Relaxed structures: P63mc CdSe(0001)A on Fm-3m Mg2Si(111)

4 cells of CdSe(0001)A on 4 of Mg2Si(111), with [1-210] along [10-1]; the film is strained by +3.3% and +3.3% in the plane and −3.0% along its normal. The learned potential PET-MAD placed the film on the substrate, for up to three pairs of terminations. DFT then relaxed up to 6 Å on each side of the interface, with the rest of the substrate held and the rest of the film rigid, and the same atoms of each slab alone.

The interface (28 Cd, 56 Mg, 28 Se and 28 Si atoms), relaxed in r2SCAN+rVV10:
140
Lattice="8.9404 0 0 -4.4702 7.7426 0 0 0 60.48" pbc="T T F"
Mg 0 2.584 6.5
Mg 4.47 2.584 6.5
Mg -2.235 6.455 6.5
Mg 2.235 6.455 6.5
Si 0 0.001 7.179
Si 4.47 0.001 7.179
Si -2.235 3.872 7.179
Si 2.235 3.872 7.179
Mg 2.236 1.291 8.17
Mg 6.707 1.291 8.17
Mg 0.001 5.162 8.17
Mg 4.472 5.162 8.17
Mg 0.001 0.001 9.949
Mg 4.471 0.001 9.949
Mg -2.234 3.872 9.949
Mg 2.236 3.872 9.949
Si 2.236 1.291 10.882
Si 6.706 1.291 10.882
Si 0 5.162 10.882
Si 4.471 5.162 10.882
Mg 0 2.581 11.778
Mg 4.47 2.581 11.778
Mg -2.235 6.452 11.778
Mg 2.235 6.452 11.778
Mg 2.235 1.29 13.603
Mg 6.705 1.29 13.603
Mg 0 5.162 13.603
Mg 4.47 5.162 13.603
Si 0 2.581 14.515
Si 4.47 2.581 14.515
Si -2.235 6.452 14.515
Si 2.235 6.452 14.515
Mg 0 0 15.428
Mg 4.47 0 15.428
Mg -2.235 3.871 15.428
Mg 2.235 3.871 15.428
Mg 0 2.581 17.253
Mg 4.47 2.581 17.253
Mg -2.235 6.452 17.253
Mg 2.235 6.452 17.253
Si 0 0 18.165
Si 4.47 0 18.165
Si -2.235 3.871 18.165
Si 2.235 3.871 18.165
Mg 2.235 1.29 19.078
Mg 6.705 1.29 19.078
Mg 0 5.162 19.078
Mg 4.47 5.162 19.078
Mg 0 0 20.903
Mg 4.47 0 20.903
Mg -2.235 3.871 20.903
Mg 2.235 3.871 20.903
Si 2.235 1.29 21.815
Si 6.705 1.29 21.815
Si 0 5.162 21.815
Si 4.47 5.162 21.815
Mg 0 2.581 22.728
Mg 4.47 2.581 22.728
Mg -2.235 6.452 22.728
Mg 2.235 6.452 22.728
Mg 2.235 1.29 24.552
Mg 6.705 1.29 24.552
Mg 0 5.162 24.552
Mg 4.47 5.162 24.552
Si 0.015 2.572 25.456
Si 4.455 2.573 25.458
Si -2.236 6.469 25.458
Si 2.234 6.452 25.493
Mg -2.234 3.87 26.347
Mg 2.235 3.877 26.396
Mg 0.005 7.739 26.397
Mg 4.465 7.739 26.397
Mg -0.014 2.587 28.2
Mg 4.473 2.588 28.202
Mg -2.241 6.441 28.202
Mg 2.23 6.452 28.297
Si 6.701 3.87 28.996
Si 2.229 3.877 29.17
Si -0.001 7.74 29.174
Si 4.459 7.74 29.17
Mg 2.23 1.29 29.996
Mg 6.7 1.445 30.053
Mg -0.141 5.083 30.055
Mg 4.605 5.081 30.056
Cd 2.227 4.002 31.918
Cd 0.098 7.69 31.921
Cd 4.35 7.686 31.918
Se 2.225 1.297 32.649
Se 6.696 1.389 32.647
Se -0.082 5.128 32.647
Se 4.539 5.124 32.646
Cd 2.228 1.27 35.348
Cd 6.699 1.274 35.3
Cd -0.017 5.134 35.301
Cd 4.473 5.135 35.3
Se 6.697 3.848 36.045
Se 2.227 3.857 36.027
Se -0.006 7.72 36.027
Se 4.46 7.72 36.027
Cd 2.217 3.853 38.69
Cd 6.687 3.853 38.69
Cd -0.018 7.724 38.69
Cd 4.452 7.724 38.69
Se 2.217 1.272 39.443
Se 6.687 1.272 39.443
Se -0.018 5.144 39.443
Se 4.452 5.144 39.443
Cd 2.217 1.273 42.109
Cd 6.687 1.273 42.109
Cd -0.018 5.144 42.109
Cd 4.452 5.144 42.109
Se 2.217 3.854 42.861
Se 6.687 3.854 42.861
Se -0.018 7.725 42.861
Se 4.452 7.725 42.861
Cd 2.217 3.853 45.528
Cd 6.687 3.853 45.528
Cd -0.018 7.724 45.528
Cd 4.452 7.724 45.528
Se 2.217 1.272 46.28
Se 6.687 1.272 46.28
Se -0.018 5.144 46.28
Se 4.452 5.144 46.28
Cd 2.217 1.273 48.947
Cd 6.687 1.273 48.947
Cd -0.018 5.144 48.947
Cd 4.452 5.144 48.947
Se 2.225 3.859 49.619
Se 6.677 3.861 49.621
Se 4.452 7.714 49.621
Se -0.017 7.724 49.85
Cd 2.421 3.967 52.247
Cd 6.492 3.972 52.249
Cd 4.455 7.498 52.247
Cd -0.008 7.722 52.552
Se 2.12 1.332 53.116
Se 6.792 1.331 53.122
Se -0.021 5.023 53.127
Se 4.455 5.146 53.367
Cd -0.009 2.559 54.025

The strained slab of P63mc CdSe(0001)A alone (28 Cd and 28 Se atoms), relaxed in r2SCAN+rVV10:
56
Lattice="8.9404 0 0 -4.4702 7.7426 0 0 0 34.56" pbc="T T F"
Se 2.21 1.262 6.598
Se 6.679 1.432 6.559
Cd 2.201 4.021 6.616
Se -0.178 5.049 6.554
Se 4.579 5.053 6.551
Cd 0.133 7.624 6.62
Cd 4.293 7.633 6.62
Cd 6.685 1.318 9.196
Cd -0.077 5.101 9.191
Cd 4.5 5.1 9.187
Cd 2.214 1.263 9.28
Se 2.211 3.859 9.998
Se -0.011 7.704 9.998
Se 4.437 7.703 9.997
Se 6.68 3.841 10.058
Cd 2.212 3.838 12.674
Cd 6.682 3.838 12.674
Cd -0.023 7.709 12.674
Cd 4.447 7.709 12.674
Se 2.212 1.257 13.426
Se 6.683 1.257 13.426
Se -0.023 5.128 13.426
Se 4.447 5.128 13.426
Cd 2.212 1.258 16.093
Cd 6.682 1.258 16.093
Cd -0.023 5.129 16.093
Cd 4.447 5.129 16.093
Se 2.212 3.839 16.845
Se 6.683 3.839 16.845
Se -0.023 7.71 16.845
Se 4.447 7.71 16.845
Cd 2.212 3.838 19.511
Cd 6.682 3.838 19.511
Cd -0.023 7.709 19.511
Cd 4.447 7.709 19.511
Se 2.212 1.257 20.263
Se 6.683 1.257 20.263
Se -0.023 5.128 20.263
Se 4.447 5.128 20.263
Cd 2.212 1.258 22.93
Cd 6.682 1.258 22.93
Cd -0.023 5.129 22.93
Cd 4.447 5.129 22.93
Se 2.22 3.844 23.602
Se 6.672 3.845 23.604
Se 4.447 7.699 23.605
Se -0.022 7.709 23.834
Cd 2.416 3.952 26.231
Cd 6.487 3.957 26.233
Cd 4.45 7.483 26.23
Cd -0.012 7.707 26.536
Se 2.116 1.317 27.099
Se 6.787 1.316 27.105
Se -0.025 5.008 27.11
Se 4.451 5.13 27.35
Cd -0.014 2.545 28.009

The interface (28 Cd, 56 Mg, 28 Se and 28 Si atoms), relaxed in r2SCAN+rVV10:
140
Lattice="8.9404 0 0 -4.4702 7.7426 0 0 0 60.48" pbc="T T F"
Mg 0 2.584 6.734
Mg 4.47 2.584 6.734
Mg -2.235 6.455 6.734
Mg 2.235 6.455 6.734
Si 0 0.001 7.413
Si 4.47 0.001 7.413
Si -2.235 3.872 7.413
Si 2.235 3.872 7.413
Mg 2.236 1.291 8.403
Mg 6.707 1.291 8.403
Mg 0.001 5.162 8.403
Mg 4.472 5.162 8.403
Mg 0.001 0.001 10.183
Mg 4.471 0.001 10.183
Mg -2.234 3.872 10.183
Mg 2.236 3.872 10.183
Si 2.236 1.291 11.116
Si 6.706 1.291 11.116
Si 0 5.162 11.116
Si 4.471 5.162 11.116
Mg 0 2.581 12.012
Mg 4.47 2.581 12.012
Mg -2.235 6.452 12.012
Mg 2.235 6.452 12.012
Mg 2.235 1.29 13.836
Mg 6.705 1.29 13.836
Mg 0 5.162 13.836
Mg 4.47 5.162 13.836
Si 0 2.581 14.749
Si 4.47 2.581 14.749
Si -2.235 6.452 14.749
Si 2.235 6.452 14.749
Mg 0 0 15.661
Mg 4.47 0 15.661
Mg -2.235 3.871 15.661
Mg 2.235 3.871 15.661
Mg 0 2.581 17.486
Mg 4.47 2.581 17.486
Mg -2.235 6.452 17.486
Mg 2.235 6.452 17.486
Si 0 0 18.399
Si 4.47 0 18.399
Si -2.235 3.871 18.399
Si 2.235 3.871 18.399
Mg 2.235 1.29 19.311
Mg 6.705 1.29 19.311
Mg 0 5.162 19.311
Mg 4.47 5.162 19.311
Mg 0 0 21.136
Mg 4.47 0 21.136
Mg -2.235 3.871 21.136
Mg 2.235 3.871 21.136
Si 2.235 1.29 22.049
Si 6.705 1.29 22.049
Si 0 5.162 22.049
Si 4.47 5.162 22.049
Mg 0 2.581 22.961
Mg 4.47 2.581 22.961
Mg -2.235 6.452 22.961
Mg 2.235 6.452 22.961
Mg 2.235 1.29 24.786
Mg 6.705 1.29 24.786
Mg 0 5.162 24.786
Mg 4.47 5.162 24.786
Si -0.028 2.57 25.703
Si 4.479 2.579 25.715
Si -2.23 6.456 25.745
Si 2.24 6.463 25.719
Mg 2.189 3.845 26.486
Mg 0.001 0.021 26.608
Mg 4.476 0.008 26.593
Mg -2.233 3.871 26.599
Mg 4.562 2.551 28.433
Mg -2.223 6.456 28.447
Mg 2.271 6.507 28.438
Mg 0.069 2.631 28.451
Si 2.436 3.953 29.096
Si 0.045 0.021 29.414
Si -2.211 3.9 29.411
Si 4.55 0.029 29.472
Mg 2.318 1.177 30.307
Mg 6.806 1.339 30.297
Mg 4.466 5.165 30.272
Mg -0.157 5.33 30.419
Se 1.209 3.324 31
Cd 6.675 3.921 32.183
Cd -4.364 7.703 32.156
Cd 4.597 0.081 32.259
Se 4.376 5.12 33.034
Se 6.839 1.343 33.072
Se 2.305 1.059 33.288
Se -0.238 5.349 33.307
Cd 2.07 3.812 33.536
Cd 6.678 1.266 35.873
Cd 4.489 5.166 35.85
Cd 2.205 1.208 35.984
Cd -0.076 5.164 36.01
Se 2.204 3.847 36.601
Se 6.674 3.847 36.601
Se -0.031 7.718 36.601
Se 4.439 7.718 36.601
Cd 2.204 3.846 39.267
Cd 6.674 3.846 39.267
Cd -0.031 7.717 39.267
Cd 4.439 7.717 39.267
Se 2.204 1.265 40.02
Se 6.674 1.265 40.02
Se -0.031 5.136 40.02
Se 4.439 5.136 40.02
Cd 2.204 1.266 42.686
Cd 6.674 1.266 42.686
Cd -0.031 5.137 42.686
Cd 4.439 5.137 42.686
Se 2.204 3.847 43.438
Se 6.674 3.847 43.438
Se -0.031 7.718 43.438
Se 4.439 7.718 43.438
Cd 2.204 3.846 46.105
Cd 6.674 3.846 46.105
Cd -0.031 7.717 46.105
Cd 4.439 7.717 46.105
Se 2.204 1.265 46.857
Se 6.674 1.265 46.857
Se -0.031 5.136 46.857
Se 4.439 5.136 46.857
Cd 2.19 1.265 49.519
Cd 6.677 1.263 49.518
Cd -0.037 5.139 49.525
Cd 4.434 5.15 49.519
Se 4.434 7.721 50.224
Se 6.669 3.848 50.292
Se 2.198 3.85 50.296
Se -0.037 7.719 50.294
Cd 4.438 0.544 52.882
Cd 2.686 3.567 52.886
Cd 6.183 3.567 52.884
Cd 4.434 7.722 52.894
Se 2.155 1.239 53.875
Se 6.717 1.242 53.881
Se 4.435 5.195 53.874

The strained slab of P63mc CdSe(0001)A alone (28 Cd and 28 Se atoms), relaxed in r2SCAN+rVV10:
56
Lattice="8.9404 0 0 -4.4702 7.7426 0 0 0 38.4" pbc="T T F"
Se -0.039 2.551 7.583
Cd -0.038 0.279 9.117
Cd -2.005 3.688 9.114
Cd 1.927 3.687 9.117
Se 4.436 5.13 9.638
Se 2.224 1.245 10.225
Se 6.636 1.243 10.216
Se -0.038 5.17 10.217
Cd -0.041 7.716 10.217
Cd 4.435 5.129 12.377
Cd 6.705 1.28 12.848
Cd -0.038 5.087 12.849
Cd 2.161 1.28 12.855
Se 2.196 3.841 13.504
Se 6.666 3.841 13.504
Se -0.04 7.712 13.504
Se 4.431 7.712 13.504
Cd 2.196 3.84 16.17
Cd 6.666 3.84 16.17
Cd -0.04 7.711 16.17
Cd 4.431 7.711 16.17
Se 2.196 1.259 16.922
Se 6.666 1.259 16.922
Se -0.039 5.13 16.922
Se 4.431 5.13 16.922
Cd 2.195 1.26 19.589
Cd 6.666 1.26 19.589
Cd -0.04 5.131 19.589
Cd 4.431 5.131 19.589
Se 2.196 3.841 20.341
Se 6.666 3.841 20.341
Se -0.04 7.712 20.341
Se 4.431 7.712 20.341
Cd 2.196 3.84 23.007
Cd 6.666 3.84 23.007
Cd -0.04 7.711 23.007
Cd 4.431 7.711 23.007
Se 2.196 1.259 23.76
Se 6.666 1.259 23.76
Se -0.039 5.13 23.76
Se 4.431 5.13 23.76
Cd 2.181 1.259 26.422
Cd 6.668 1.257 26.421
Cd -0.045 5.133 26.427
Cd 4.426 5.143 26.421
Se 4.425 7.714 27.127
Se 2.189 3.844 27.198
Se 6.66 3.841 27.195
Se -0.046 7.713 27.196
Cd 4.429 0.537 29.785
Cd 2.678 3.561 29.789
Cd 6.174 3.561 29.786
Cd 4.426 7.716 29.797
Se 2.147 1.233 30.777
Se 6.708 1.235 30.783
Se 4.427 5.189 30.776
